Relaxed structures from a DFT study of Se on Ge's site in Ge (Fd-3m); at the measured lattice

They can include metastable forms, forms that only their symmetry keeps from distorting, and reference structures, such as a clean host or a free molecule. Many lattices were held, and may come from another functional. Learned potentials proposed many of the starting structures, and made any amorphous part.

A supercell with the defect (215 Ge and 1 Se atoms), relaxed in r2SCAN:
216
Lattice="-16.9712 0.0001 0 -0.0001 16.9732 0 0 0 -16.9735" pbc="T T T"
Ge -16.262 0.709 -16.261
Ge -10.606 0.708 -16.262
Ge -4.955 0.71 -16.263
Ge -13.429 3.531 -16.266
Ge -7.777 3.537 -16.265
Ge -2.124 3.532 -16.263
Ge -16.257 6.347 -16.269
Ge -10.604 6.36 -16.263
Ge -4.95 6.365 -16.267
Ge -13.419 9.195 -16.267
Ge -7.783 9.191 -16.263
Ge -10.605 12.025 -16.261
Ge -4.969 12.03 -16.27
Ge -13.434 14.853 -16.256
Ge -7.783 14.858 -16.266
Ge -2.12 14.868 -16.268
Ge -2.204 9.111 -16.184
Ge -16.189 12.098 -16.141
Ge -12.017 2.122 -14.851
Ge -6.362 2.127 -14.852
Ge -9.187 4.952 -14.852
Ge -3.532 4.954 -14.855
Ge -6.361 7.782 -14.855
Ge -9.192 16.27 -14.851
Ge -0.707 2.123 -14.85
Ge -14.84 4.941 -14.848
Ge -12.014 7.776 -14.848
Ge -0.673 7.771 -14.842
Ge -14.817 10.595 -14.823
Ge -9.192 10.609 -14.85
Ge -3.545 10.643 -14.842
Ge -12.02 13.437 -14.847
Ge -6.373 13.447 -14.848
Ge -0.721 13.47 -14.823
Ge -14.85 16.267 -14.848
Ge -3.539 16.273 -14.848
Ge -13.434 0.707 -13.434
Ge -7.779 0.709 -13.436
Ge -2.125 0.71 -13.433
Ge -16.262 3.53 -13.433
Ge -10.605 3.535 -13.436
Ge -4.952 3.538 -13.436
Ge -13.434 6.362 -13.434
Ge -7.777 6.363 -13.436
Ge -2.121 6.365 -13.437
Ge -16.256 9.197 -13.419
Ge -10.604 9.191 -13.433
Ge -4.95 9.194 -13.438
Ge -13.425 12.025 -13.416
Ge -7.784 12.025 -13.433
Ge -2.119 12.03 -13.419
Ge -16.262 14.862 -13.416
Ge -10.607 14.853 -13.435
Ge -4.953 14.853 -13.434
Ge -14.849 2.119 -12.018
Ge -9.191 2.124 -12.022
Ge -3.535 2.127 -12.025
Ge -12.017 4.949 -12.022
Ge -6.36 4.954 -12.027
Ge -0.699 4.951 -12.024
Ge -14.84 7.776 -12.013
Ge -9.187 7.78 -12.025
Ge -3.533 7.783 -12.026
Ge -12.005 10.609 -12.015
Ge -6.363 10.616 -12.024
Ge -0.704 10.611 -12.012
Ge -14.847 13.44 -12.018
Ge -9.196 13.438 -12.018
Ge -3.539 13.447 -12.014
Ge -12.02 16.267 -12.022
Ge -6.365 16.27 -12.022
Ge -0.706 16.282 -12.015
Ge -16.266 0.707 -10.596
Ge -10.608 0.707 -10.606
Ge -4.951 0.709 -10.608
Ge -13.436 3.534 -10.606
Ge -7.777 3.537 -10.609
Ge -2.123 3.537 -10.61
Ge -16.262 6.361 -10.602
Ge -10.605 6.364 -10.608
Ge -4.952 6.363 -10.61
Ge -13.429 9.194 -10.603
Ge -7.777 9.193 -10.61
Ge -2.124 9.191 -10.604
Ge -16.262 12.025 -10.6
Ge -10.607 12.021 -10.596
Ge -4.954 12.024 -10.603
Ge -13.435 14.852 -10.603
Ge -7.781 14.852 -10.606
Ge -2.122 14.858 -10.604
Ge -12.021 2.121 -9.193
Ge -6.365 2.124 -9.196
Ge -0.707 2.125 -9.198
Ge -14.849 4.946 -9.19
Ge -9.191 4.95 -9.196
Ge -3.535 4.952 -9.199
Ge -12.017 7.778 -9.194
Ge -6.363 7.78 -9.199
Ge -0.707 7.778 -9.195
Ge -14.844 10.608 -9.194
Ge -9.189 10.608 -9.198
Ge -3.538 10.609 -9.195
Ge -12.021 13.438 -9.191
Ge -6.369 13.438 -9.191
Ge -0.708 13.443 -9.194
Ge -14.849 16.267 -9.191
Ge -9.194 16.266 -9.193
Ge -3.537 16.27 -9.195
Ge -13.438 0.704 -7.776
Ge -7.78 0.707 -7.779
Ge -2.125 0.709 -7.781
Ge -16.266 3.524 -7.78
Ge -10.608 3.534 -7.779
Ge -4.951 3.535 -7.782
Ge -13.435 6.362 -7.779
Ge -7.779 6.364 -7.782
Ge -2.125 6.36 -7.782
Ge -16.262 9.188 -7.782
Ge -10.606 9.19 -7.781
Ge -4.955 9.191 -7.782
Ge -13.437 12.021 -7.775
Ge -7.791 12.02 -7.78
Ge -2.127 12.025 -7.782
Ge -16.266 14.85 -7.775
Ge -10.611 14.849 -7.776
Ge -4.953 14.852 -7.78
Ge -14.849 2.119 -6.365
Ge -9.194 2.121 -6.365
Ge -3.536 2.122 -6.369
Ge -12.02 4.95 -6.366
Ge -6.365 4.95 -6.369
Ge -0.706 4.943 -6.381
Ge -14.851 7.775 -6.365
Ge -9.193 7.779 -6.369
Ge -3.539 7.776 -6.372
Ge -12.018 10.607 -6.368
Ge -6.372 10.609 -6.381
Ge -0.705 10.611 -6.378
Ge -14.849 13.438 -6.363
Ge -9.195 13.438 -6.366
Ge -3.54 13.436 -6.366
Ge -12.02 16.267 -6.366
Ge -6.365 16.267 -6.366
Ge -0.709 16.269 -6.368
Ge -4.953 0.707 -4.952
Ge -13.436 3.531 -4.95
Ge -7.781 3.534 -4.95
Ge -2.121 3.531 -4.957
Ge -16.262 6.345 -4.961
Ge -10.607 6.362 -4.951
Ge -4.953 6.362 -4.952
Ge -13.434 9.185 -4.952
Ge -7.784 9.194 -4.958
Ge -2.12 9.195 -4.967
Ge -16.271 12.016 -4.952
Ge -4.971 12.025 -4.962
Ge -7.784 14.852 -4.951
Ge -2.131 14.853 -4.953
Ge -16.266 0.703 -4.949
Ge -10.611 0.704 -4.949
Ge -10.611 12.021 -4.949
Ge -13.437 14.85 -4.949
Ge -0.721 7.752 -3.567
Ge -3.564 10.595 -3.569
Ge -12.021 2.119 -3.537
Ge -6.369 2.118 -3.537
Ge -0.708 2.121 -3.541
Ge -14.848 4.946 -3.538
Ge -9.196 4.946 -3.537
Ge -3.539 4.941 -3.546
Ge -12.021 7.775 -3.535
Ge -6.374 7.776 -3.546
Ge -14.842 10.611 -3.544
Ge -9.193 10.608 -3.541
Ge -12.023 13.438 -3.536
Ge -6.369 13.439 -3.539
Ge -0.705 13.445 -3.544
Ge -14.849 16.264 -3.537
Ge -9.195 16.266 -3.537
Ge -3.54 16.266 -3.536
Ge -16.189 9.072 -2.196
Ge -2.246 12.098 -2.197
Ge -13.437 0.703 -2.119
Ge -7.791 0.707 -2.12
Ge -2.127 0.709 -2.124
Ge -16.262 3.527 -2.124
Ge -10.607 3.523 -2.119
Ge -4.954 3.53 -2.124
Ge -13.425 6.344 -2.124
Ge -2.118 6.346 -2.129
Ge -7.785 6.361 -2.124
Ge -10.605 9.188 -2.124
Ge -4.968 9.197 -2.13
Ge -13.435 12.016 -2.115
Ge -7.787 12.025 -2.124
Ge -10.611 14.85 -2.12
Ge -16.27 14.852 -2.115
Ge -4.971 14.862 -2.124
Ge -14.845 2.121 -0.707
Ge -9.189 2.125 -0.707
Ge -3.537 2.123 -0.707
Ge -12.005 4.943 -0.708
Ge -0.704 4.939 -0.71
Ge -6.363 4.951 -0.715
Ge -14.818 7.751 -0.693
Ge -9.192 7.778 -0.708
Ge -3.545 7.77 -0.742
Ge -12.008 10.611 -0.71
Ge -6.375 10.611 -0.711
Se -0.712 10.604 -0.701
Ge -14.842 13.445 -0.709
Ge -9.193 13.442 -0.707
Ge -3.564 13.469 -0.693
Ge -12.018 16.269 -0.706
Ge -6.372 16.282 -0.709
Ge -0.704 16.279 -0.71
